Relaxed structures: I4/m Zr5Te4(110) on P63mc AlN(10-10)

2 cells of Zr5Te4(110) on 4 of AlN(10-10), with [1-11] along [2-42-3]; the film is strained by +3.9% and +0.4% in the plane and −1.5% along its normal. The learned potential PET-MAD placed the film on the substrate, for up to three pairs of terminations. DFT then relaxed up to 6 Å on each side of the interface, with the rest of the substrate held and the rest of the film rigid, and the same atoms of each slab alone.

The strained slab of I4/m Zr5Te4(110) alone (16 Te and 20 Zr atoms), relaxed in r2SCAN+rVV10:
36
Lattice="6.2031 4.9718 0 -6.2031 4.9718 0 0 0 25.6" pbc="T T F"
Te 0.045 1.03 6.513
Te -3.058 3.514 6.514
Zr -0.178 3.963 6.908
Zr -3.277 6.445 6.909
Te 2.663 4.384 7.312
Te -0.438 6.872 7.314
Zr 4.182 6.558 8.552
Zr 1.08 9.046 8.552
Zr 1.098 2.373 9.073
Zr -2.003 4.859 9.073
Zr 1.08 5.604 9.491
Zr -2.022 8.091 9.492
Te 5.727 5.308 10.714
Te 2.626 7.793 10.713
Zr -0.729 3.26 11.435
Zr -3.83 5.746 11.435
Te 2.173 3.753 11.561
Te -0.929 6.239 11.561
Te -1.518 2.202 14.065
Te -4.62 4.688 14.065
Zr 1.378 2.696 14.184
Zr -1.724 5.181 14.184
Te 1.123 5.63 14.859
Te -1.979 8.116 14.859
Zr -0.432 0.371 16.107
Zr -3.533 2.857 16.107
Zr -0.454 3.589 16.518
Zr -3.556 6.075 16.518
Zr 2.622 4.309 17.053
Zr -0.48 6.795 17.053
Te 4.162 6.519 18.299
Te 1.06 9.005 18.299
Zr 0.822 1.989 18.69
Zr -2.279 4.475 18.69
Te 0.584 4.907 19.097
Te -2.518 7.393 19.097
